Relaxed point defects in GeCu2S2Te (Cc)

Each is one defect in a periodic cell, named by the atoms that it adds and removes. Nearby atoms may have rearranged, and its site needn't be the most stable one. Unless it was free, the lattice is the bulk crystal's, which may come from another functional.

Cu in place of one Te atom (Cu17Ge8S16Te7, charge -1), loosely relaxed in r2SCAN+rVV10:
48
Lattice="-5.5243 -5.8102 6.3549 5.5243 -5.8102 -6.3549 7.7909 -5.8102 6.405" pbc="T T T"
Cu 7.919 -8.509 -3.269
Ge 4.531 -6.877 -2.961
Te 3.314 -4.649 -2.46
S 6.693 -6.808 -2.365
S 3.294 -8.661 -2.279
Cu 3.518 -9.047 -0.08
Cu 6.374 -6.683 -0.088
Cu 0.169 -3.086 -0.07
Ge 6.776 -10.471 0.126
Ge 0.12 -10.442 0.191
Ge 3.173 -4.894 0.212
Cu 2.192 -6.955 0.723
S 2.255 -10.65 0.849
S 8.925 -10.604 0.812
S 5.581 -8.641 0.797
S 5.426 -4.858 0.827
S 2.264 -2.859 0.795
Ge 2.323 -7.238 3.022
Cu 9.039 -14.311 3.117
Cu 1.992 -10.657 3.146
Cu 8.69 -10.657 3.105
Cu -0.88 -8.439 3.1
Cu 5.74 -8.423 3.092
Cu 5.256 -4.925 3.118
Cu -1.323 -4.759 3.184
Ge 5.682 -12.778 3.439
Te 1.163 -4.834 3.862
S 4.49 -14.595 4.039
S 7.875 -12.564 4.021
Te 4.463 -10.511 3.969
S 7.813 -8.761 4.028
S 4.389 -6.835 3.989
S -2.147 -6.737 3.983
S 1.126 -8.813 4.11
Cu 7.486 -12.5 6.248
Cu 4.679 -14.682 6.336
Cu -2.388 -6.762 6.262
Cu 4.166 -6.755 6.273
Cu 1.227 -9.024 6.375
Ge 4.591 -10.447 6.59
S 6.803 -14.375 7.228
Te 3.305 -12.672 7.151
S 3.35 -8.677 7.212
Te 0.033 -6.898 7.163
Te 6.619 -6.857 7.159
S 6.754 -10.604 7.255
Ge 3.488 -12.763 9.79
Te 2.197 -10.542 10.334

Cu in place of one Te atom (Cu17Ge8S16Te7, charge -3), loosely relaxed in r2SCAN+rVV10:
48
Lattice="-5.5243 -5.8102 6.3549 5.5243 -5.8102 -6.3549 7.7909 -5.8102 6.405" pbc="T T T"
Cu 7.857 -8.573 -3.302
Ge 4.53 -6.934 -2.951
S 3.278 -8.776 -2.462
S 6.695 -6.81 -2.352
Te 3.294 -4.739 -2.369
Cu 3.415 -9.259 -0.315
Cu 6.344 -6.643 -0.068
Cu 0.213 -3.195 -0.144
Ge 0.102 -10.505 0.205
Ge 6.955 -10.023 0.415
Ge 3.352 -4.904 0.352
S 4.94 -8.171 0.844
S 2.289 -2.886 0.759
S 2.223 -10.697 0.856
S 9.191 -10.715 0.865
Cu 2.973 -7.085 0.958
Cu 5.618 -8.359 3.038
Cu 8.966 -14.321 3.112
Cu 8.674 -10.652 3.092
Cu -0.931 -8.525 3.136
Ge 2.214 -7.066 3.095
Cu -1.281 -4.882 3.094
Cu 5.226 -4.898 3.132
Cu 1.977 -10.648 3.167
Ge 5.614 -12.775 3.307
Te 4.442 -10.489 3.944
S -2.184 -6.795 3.95
S 4.445 -14.565 4.022
S 7.798 -12.58 3.969
S 7.715 -8.782 3.958
Te 1.118 -4.814 4.034
S 1.107 -8.786 4.113
S 4.344 -6.762 4.075
Cu 7.315 -12.6 6.151
Cu -2.372 -6.759 6.246
Cu 4.722 -14.725 6.325
Cu 4.298 -6.836 6.317
Cu 1.275 -8.807 6.36
Ge 4.549 -10.495 6.56
Te 3.266 -12.753 7.118
Te 0.072 -6.682 7.091
S 6.812 -14.432 7.249
S 6.743 -10.69 7.176
S 0.077 -10.481 7.222
S 3.385 -8.684 7.204
Te 6.717 -6.97 7.169
Ge 3.447 -12.801 9.752
Te 2.181 -10.566 10.347

Cu in place of one Ge atom (Cu17Ge7S16Te8, charge -3), loosely relaxed in r2SCAN+rVV10:
48
Lattice="-5.5243 -5.8102 6.3549 5.5243 -5.8102 -6.3549 7.7909 -5.8102 6.405" pbc="T T T"
Cu 7.898 -8.485 -3.266
Ge 4.467 -7.026 -3.102
S 6.615 -6.807 -2.39
Te 3.306 -4.732 -2.423
S 3.313 -8.794 -2.316
Cu 6.403 -6.699 -0.111
Cu 0.126 -3.045 -0.077
Cu 3.555 -8.985 -0.023
Cu 10.146 -8.935 -0.047
Ge 6.786 -10.472 0.242
Ge 3.372 -4.664 0.203
Cu 0.195 -10.38 0.299
S 2.337 -10.64 0.835
S 8.94 -10.649 0.826
S 5.639 -8.627 0.84
Te 2.177 -6.958 0.751
S 5.539 -4.832 0.834
S 2.229 -2.808 0.801
Cu 1.894 -10.688 3.037
Cu -0.979 -8.451 3.023
Cu 9.019 -14.382 3.129
Cu 8.659 -10.677 3.129
Cu 5.707 -8.526 3.138
Cu -1.378 -4.869 3.088
Cu 5.363 -4.894 3.139
Ge 5.675 -12.791 3.422
Ge 2.32 -7.009 3.384
S 4.459 -14.599 3.999
S 7.833 -12.605 4.016
Te 4.374 -10.56 3.982
S 1.09 -8.792 4.01
S 7.813 -8.758 4.016
S -2.222 -6.793 3.976
S 4.471 -6.803 4.013
Te 1.092 -4.743 3.96
Cu 7.509 -12.59 6.312
Cu 1.287 -8.976 6.296
Cu 4.27 -6.773 6.326
Cu -2.437 -6.714 6.262
Ge 4.62 -10.455 6.61
Te 3.314 -12.685 7.105
Te 0.01 -6.918 7.146
Te 6.701 -6.764 7.131
S 6.664 -14.465 7.196
S 6.772 -10.622 7.212
S 3.366 -8.665 7.196
Ge 3.403 -12.689 9.745
Te 2.207 -10.554 10.458

Cu in place of one Ge atom (Cu17Ge7S16Te8, charge -2, atomic moments summing to 0.9 μB), relaxed in r2SCAN+rVV10:
48
Lattice="-5.5243 -5.8102 6.3549 5.5243 -5.8102 -6.3549 7.7909 -5.8102 6.405" pbc="T T T"
Cu 7.898 -8.486 -3.256
Ge 4.478 -7.021 -3.099
S 6.624 -6.798 -2.386
Te 3.313 -4.741 -2.41
S 3.315 -8.782 -2.315
Cu 6.404 -6.697 -0.106
Cu 0.117 -3.051 -0.065
Cu 3.531 -9.003 -0.022
Cu 10.128 -8.93 -0.037
Ge 6.777 -10.465 0.24
Ge 3.383 -4.662 0.222
Cu 0.185 -10.343 0.284
S 2.316 -10.673 0.787
S 8.932 -10.654 0.83
S 5.612 -8.625 0.826
Te 2.172 -6.947 0.755
S 5.55 -4.831 0.846
S 2.22 -2.819 0.81
Cu 1.931 -10.708 3.004
Cu -0.981 -8.465 3.028
Cu 9.014 -14.38 3.14
Cu 8.669 -10.667 3.134
Cu 5.715 -8.509 3.12
Cu -1.379 -4.862 3.09
Cu 5.362 -4.889 3.149
Ge 5.673 -12.796 3.416
Ge 2.328 -7.005 3.385
S 4.46 -14.599 4.015
S 7.831 -12.597 4.013
Te 4.383 -10.553 3.962
S 1.105 -8.807 3.976
S 7.808 -8.752 4.028
S -2.207 -6.793 3.973
S 4.478 -6.802 4.02
Te 1.087 -4.745 3.956
Cu 7.503 -12.594 6.303
Cu 1.297 -8.996 6.26
Cu 4.268 -6.777 6.331
Cu -2.404 -6.747 6.267
Ge 4.601 -10.451 6.603
Te 3.308 -12.671 7.131
Te 0.035 -6.932 7.137
Te 6.71 -6.744 7.12
S 6.651 -14.456 7.195
S 6.745 -10.629 7.209
S 3.356 -8.667 7.201
Ge 3.411 -12.69 9.773
Te 2.205 -10.54 10.489

Ge in place of one S atom (Cu16Ge9S15Te8, charge -2), loosely relaxed in r2SCAN+rVV10:
48
Lattice="-5.5243 -5.8102 6.3549 5.5243 -5.8102 -6.3549 7.7909 -5.8102 6.405" pbc="T T T"
Cu 7.904 -8.363 -3.375
Ge 4.455 -6.888 -3.017
S 3.344 -8.787 -2.529
S 6.588 -6.822 -2.311
Te 3.203 -4.747 -2.258
Cu 3.83 -9.478 -0.437
Cu 9.995 -8.862 -0.056
Cu 6.254 -6.651 -0.052
Cu 0.251 -2.954 -0.076
Ge 6.882 -10.522 0.147
Ge 0.106 -10.36 0.251
Ge 3.055 -4.632 0.529
Te 2.308 -7.545 0.695
S 2.329 -2.384 0.708
S 8.978 -10.675 0.843
S 5.688 -8.723 0.756
S 5.4 -4.82 0.892
Ge 2.362 -10.459 1.113
Cu -1.235 -4.856 2.964
Cu 8.985 -14.307 3.113
Cu 8.643 -10.68 3.128
Cu -1.051 -8.567 3.108
Cu 5.725 -8.531 3.052
Cu 5.213 -4.891 3.181
Ge 2.284 -7.118 3.269
Ge 5.639 -12.747 3.396
Cu 1.893 -10.633 3.41
S -2.177 -6.721 3.85
Te 1.209 -4.748 3.839
S 4.41 -14.542 4.008
S 7.791 -12.592 4.033
Te 4.406 -10.521 4.04
S 7.806 -8.736 4.005
S 4.42 -6.869 3.984
S 0.989 -8.727 4.161
Cu -2.232 -6.316 6.096
Cu 4.191 -6.807 6.267
Cu 7.656 -12.699 6.363
Cu 1.301 -9.118 6.404
Ge 4.778 -10.479 6.637
Te 3.245 -12.604 7.131
S 7 -10.644 7.125
Te 0.105 -6.931 7.119
Te 6.606 -6.804 7.129
S 6.528 -14.465 7.227
S 3.413 -8.726 7.19
Ge 3.425 -12.704 9.748
Te 2.128 -10.512 10.34

Ge in place of one Te atom (Cu16Ge9S16Te7, charge -2), loosely relaxed in r2SCAN+rVV10:
48
Lattice="-5.5243 -5.8102 6.3549 5.5243 -5.8102 -6.3549 7.7909 -5.8102 6.405" pbc="T T T"
Cu 7.899 -8.503 -3.272
Ge 4.511 -6.948 -2.966
S 3.341 -8.78 -2.369
S 6.672 -6.792 -2.368
Te 3.306 -4.721 -2.361
Cu 6.387 -6.737 -0.071
Cu 0.186 -3.141 -0.08
Cu 10.139 -8.945 -0.047
Cu 3.426 -8.797 -0.042
Ge 0.126 -10.445 0.208
Ge 6.771 -10.416 0.194
Ge 3.335 -4.876 0.332
Ge 2.138 -6.962 0.667
S 2.281 -10.623 0.798
S 5.519 -8.634 0.829
S 5.571 -4.796 0.806
S 2.284 -2.873 0.795
S 8.919 -10.64 0.867
Cu 9.036 -14.279 3.143
Cu 1.962 -10.664 3.095
Cu -0.925 -8.504 3.078
Cu 5.707 -8.472 3.108
Ge 2.342 -7.024 3.076
Cu -1.317 -4.866 3.097
Cu 5.286 -4.897 3.09
Cu 8.668 -10.708 3.168
Ge 5.655 -12.779 3.399
Te 1.136 -4.78 3.935
S 4.465 -14.593 4.012
Te 4.414 -10.528 3.977
S 7.799 -8.782 4.023
S 1.158 -8.739 4.005
S -2.166 -6.789 3.963
S 4.434 -6.798 3.997
S 7.791 -12.603 4.065
Cu 1.287 -8.914 6.288
Cu -2.452 -6.754 6.251
Cu 4.204 -6.733 6.277
Cu 7.699 -12.537 6.392
Ge 4.587 -10.418 6.623
Te 3.322 -12.684 7.147
Te -0.013 -6.856 7.114
Te 6.656 -6.891 7.149
S 6.705 -14.454 7.197
S 6.759 -10.662 7.2
S 3.35 -8.612 7.216
Ge 3.471 -12.787 9.767
Te 2.217 -10.539 10.334

Ge in place of one Cu atom (Cu15Ge9S16Te8, charge +3), loosely relaxed in r2SCAN+rVV10:
48
Lattice="-5.5243 -5.8102 6.3549 5.5243 -5.8102 -6.3549 7.7909 -5.8102 6.405" pbc="T T T"
Cu 7.926 -8.479 -3.268
Ge 4.484 -6.983 -2.865
S 6.661 -6.809 -2.387
Te 3.3 -4.708 -2.396
S 3.303 -8.804 -2.349
Cu 0.211 -3.229 -0.173
Cu 3.473 -8.965 -0.058
Cu 6.357 -6.705 -0.122
Cu 10.109 -8.897 -0.011
Ge 0.121 -10.34 0.125
Ge 6.651 -10.47 0.204
Ge 3.417 -4.641 0.227
S 2.226 -10.656 0.815
S 5.557 -8.611 0.834
Te 2.204 -6.902 0.791
S 2.221 -2.835 0.821
S 8.914 -10.606 0.877
S 5.563 -4.828 0.869
Cu 9.045 -14.3 3.114
Cu 1.943 -10.701 3.09
Cu -0.944 -8.485 3.091
Cu 5.718 -8.491 3.108
Cu -1.357 -4.872 3.101
Cu 8.668 -10.705 3.167
Cu 5.301 -4.857 3.158
Ge 5.675 -12.799 3.405
Ge 2.185 -6.983 3.398
Te 4.404 -10.559 3.908
Te 1.079 -4.676 3.949
S 4.451 -14.566 4.045
S 7.817 -12.616 4.021
S 1.109 -8.828 4.028
S 7.804 -8.783 3.976
S -2.16 -6.793 3.98
S 4.461 -6.795 3.99
Cu -2.477 -6.748 6.247
Cu 7.557 -12.562 6.299
Cu 1.254 -8.944 6.306
Ge 4.287 -6.759 6.324
Ge 4.676 -10.545 6.501
Te 3.265 -12.65 7.146
Te -0.052 -6.913 7.144
S 6.675 -14.434 7.228
S 6.771 -10.652 7.227
S 3.348 -8.696 7.198
Te 6.817 -6.922 7.161
Ge 3.495 -12.779 9.77
Te 2.229 -10.54 10.283

Ge in place of one Cu atom (Cu15Ge9S16Te8, charge +1), loosely relaxed in r2SCAN+rVV10:
48
Lattice="-5.5243 -5.8102 6.3549 5.5243 -5.8102 -6.3549 7.7909 -5.8102 6.405" pbc="T T T"
Cu 7.922 -8.483 -3.268
Ge 4.543 -6.865 -3.052
S 3.251 -8.664 -2.625
Te 3.277 -4.686 -2.422
S 6.655 -6.839 -2.315
Ge 3.813 -9.727 -0.412
Cu 0.199 -3.124 -0.084
Cu 10.13 -8.894 -0.036
Cu 6.425 -6.704 -0.04
Ge 6.887 -10.48 0.243
Ge -0.042 -10.423 0.178
Ge 3.434 -4.69 0.194
Te 2.292 -7.022 0.697
S 5.571 -4.819 0.844
S 2.269 -2.865 0.817
S 9.003 -10.643 0.863
S 5.74 -8.633 0.918
S 2.023 -10.744 1.015
Cu 8.919 -14.199 3.029
Cu 8.628 -10.667 3.131
Cu -0.976 -8.433 3.108
Cu -1.331 -4.838 3.077
Cu 5.288 -4.846 3.127
Cu 5.743 -8.462 3.191
Cu 1.909 -10.668 3.305
Ge 2.338 -7 3.338
Ge 5.622 -12.745 3.437
Te 1.128 -4.724 3.945
S 4.452 -14.565 4.037
S 7.773 -12.551 4.035
Te 4.394 -10.499 3.988
S 7.824 -8.754 4.046
S 1.082 -8.723 4.034
S 4.473 -6.768 4.003
S -2.203 -6.74 4
Cu 7.62 -12.545 6.338
Cu 1.248 -8.946 6.301
Cu 4.206 -6.758 6.27
Cu -2.48 -6.689 6.302
Ge 4.595 -10.439 6.6
S 3.333 -8.65 7.145
Te 6.635 -6.898 7.104
S 6.664 -14.395 7.235
Te 3.331 -12.658 7.162
S 6.765 -10.621 7.196
Te -0.013 -6.868 7.152
Ge 3.436 -12.731 9.783
Te 2.208 -10.47 10.324

Ge in place of one Cu atom (Cu15Ge9S16Te8, charge +2, atomic moments summing to 0.8 μB), loosely relaxed in r2SCAN+rVV10:
48
Lattice="-5.5243 -5.8102 6.3549 5.5243 -5.8102 -6.3549 7.7909 -5.8102 6.405" pbc="T T T"
Cu 7.913 -8.49 -3.265
Ge 4.5 -6.983 -2.889
S 6.674 -6.805 -2.379
Te 3.307 -4.711 -2.402
S 3.334 -8.815 -2.347
Cu 3.444 -8.966 -0.059
Cu 6.389 -6.72 -0.111
Cu 0.184 -3.194 -0.085
Cu 10.108 -8.932 -0.026
Ge 0.095 -10.42 0.164
Ge 6.698 -10.447 0.231
Ge 3.43 -4.641 0.215
Te 2.151 -6.892 0.72
S 2.227 -10.663 0.814
S 5.541 -8.624 0.785
S 5.589 -4.811 0.807
S 2.236 -2.834 0.823
S 8.815 -10.434 1.075
Cu 5.773 -8.561 3.033
Cu 1.949 -10.697 3.092
Cu -0.925 -8.485 3.079
Cu -1.309 -4.887 3.121
Cu 5.294 -4.836 3.084
Cu 9.063 -14.328 3.16
Cu 8.621 -10.659 3.338
Ge 2.279 -7 3.316
Ge 5.664 -12.812 3.403
S 4.521 -6.841 3.747
Te 4.416 -10.554 3.927
S 4.449 -14.594 4.043
S 7.806 -12.64 4.028
S 1.143 -8.797 4.004
S -2.153 -6.801 3.98
Te 1.137 -4.733 3.964
S 7.78 -8.718 4.068
Cu -2.459 -6.747 6.246
Ge 4.143 -6.65 6.237
Cu 7.505 -12.576 6.294
Cu 1.306 -8.929 6.281
Ge 4.643 -10.512 6.535
Te 3.296 -12.658 7.136
Te -0.018 -6.905 7.13
S 6.674 -14.468 7.22
S 6.75 -10.664 7.236
Te 6.696 -6.928 7.186
S 3.362 -8.739 7.253
Ge 3.495 -12.762 9.765
Te 2.206 -10.555 10.32
